Relaxed surfaces of SbS3Sc4 (R-3m)

Miller indices refer to the conventional cell with roughly a = 3.8 Å, c = 37.8 Å. A slab's termination, or an adsorbate's site, needn't be the most stable one. Unless it was free, the lattice is the bulk crystal's, which may come from another functional.

A (01-18) slab (9 S, 3 Sb and 12 Sc atoms), relaxed in RPBE:
24
Lattice="3.8219 0 0 0 15.4552 0 0 0 20.7085" pbc="T T F"
Sb 1.911 6.062 7.15
S 1.911 10.083 7.55
S 1.911 1.949 7.611
Sc 0 3.862 7.614
S 1.911 13.737 7.603
Sc 0 8.214 7.76
Sc 0 11.897 7.917
Sc 0 0.104 7.987
S 0 8.134 10.247
Sc 1.911 6.336 10.295
Sc 1.911 9.943 10.321
Sc 1.911 1.891 10.413
Sb 0 4.114 10.354
S 0 11.841 10.354
Sc 1.911 13.739 10.388
S 0 0.093 10.461
Sc 0 8.123 12.722
Sc 0 11.785 12.792
Sc 0 0.013 12.948
Sc 0 4.365 13.094
S 1.911 6.278 13.097
S 1.911 9.945 13.105
S 1.911 13.599 13.159
Sb 1.911 2.165 13.558

A (01-18) slab with N added as an adsorbate (1 N, 18 S, 6 Sb and 24 Sc atoms), relaxed in RPBE with the first 32 atoms held:
49
Lattice="7.6439 0 0 0 15.4552 0 0 0 20.7085" pbc="T T F"
Sb 1.911 6.062 5.9
Sb 5.733 6.062 5.9
S 1.911 10.083 6.3
S 5.733 10.083 6.3
S 1.911 1.949 6.361
S 5.733 1.949 6.361
Sc 0 3.862 6.364
Sc 3.822 3.862 6.364
S 1.911 13.737 6.353
S 5.733 13.737 6.353
Sc 0 8.214 6.51
Sc 3.822 8.214 6.51
Sc 0 0.104 6.737
Sc 3.822 0.104 6.737
Sc 0 11.897 6.667
Sc 3.822 11.897 6.667
Sc 1.911 6.336 9.045
Sc 5.733 6.336 9.045
S 0 8.134 8.997
S 3.822 8.134 8.997
Sb 0 4.114 9.104
Sb 3.822 4.114 9.104
Sc 1.911 9.943 9.071
Sc 5.733 9.943 9.071
S 0 11.841 9.104
S 3.822 11.841 9.104
Sc 1.911 13.739 9.138
Sc 5.733 13.739 9.138
S 0 0.093 9.211
S 3.822 0.093 9.211
Sc 1.911 1.891 9.163
Sc 5.733 1.891 9.163
Sc 3.864 8.187 11.463
Sc 7.601 8.187 11.463
Sc 0.023 11.776 11.54
Sc 3.798 11.776 11.54
S 1.911 6.475 11.725
Sc 3.958 15.386 11.691
Sc 7.507 15.387 11.691
S 5.733 6.307 11.829
S 1.911 9.961 11.84
S 5.733 9.981 11.854
S 5.733 13.522 11.928
S 1.911 13.594 11.889
Sc 0.201 4.305 11.973
Sc 3.619 4.305 11.973
Sb 5.732 2.177 12.305
Sb 1.911 1.748 12.37
N 1.91 3.78 12.88

A (01-18) slab (18 S, 6 Sb and 24 Sc atoms), relaxed in RPBE with the first 32 atoms held:
48
Lattice="7.6439 0 0 0 15.4552 0 0 0 20.7085" pbc="T T F"
Sb 1.911 6.062 5.9
Sb 5.733 6.062 5.9
S 1.911 10.083 6.3
S 5.733 10.083 6.3
S 1.911 1.949 6.361
S 5.733 1.949 6.361
Sc 0 3.862 6.364
Sc 3.822 3.862 6.364
S 1.911 13.737 6.353
S 5.733 13.737 6.353
Sc 0 8.214 6.51
Sc 3.822 8.214 6.51
Sc 0 0.104 6.737
Sc 3.822 0.104 6.737
Sc 0 11.897 6.667
Sc 3.822 11.897 6.667
Sc 1.911 6.336 9.045
Sc 5.733 6.336 9.045
S 0 8.134 8.997
S 3.822 8.134 8.997
Sb 0 4.114 9.104
Sb 3.822 4.114 9.104
Sc 1.911 9.943 9.071
Sc 5.733 9.943 9.071
S 0 11.841 9.104
S 3.822 11.841 9.104
Sc 1.911 13.739 9.138
Sc 5.733 13.739 9.138
S 0 0.093 9.211
S 3.822 0.093 9.211
Sc 1.911 1.891 9.163
Sc 5.733 1.891 9.163
Sc 0.001 8.117 11.471
Sc 3.821 8.117 11.471
Sc 0 11.775 11.541
Sc 3.822 11.775 11.541
Sc 0 0.011 11.699
Sc 3.821 0.011 11.699
Sc 0 4.358 11.845
Sc 3.821 4.358 11.845
S 1.911 6.269 11.847
S 5.733 6.27 11.851
S 1.911 9.939 11.854
S 5.733 9.94 11.853
S 1.911 13.594 11.909
S 5.733 13.593 11.91
Sb 1.911 2.161 12.309
Sb 5.732 2.16 12.311
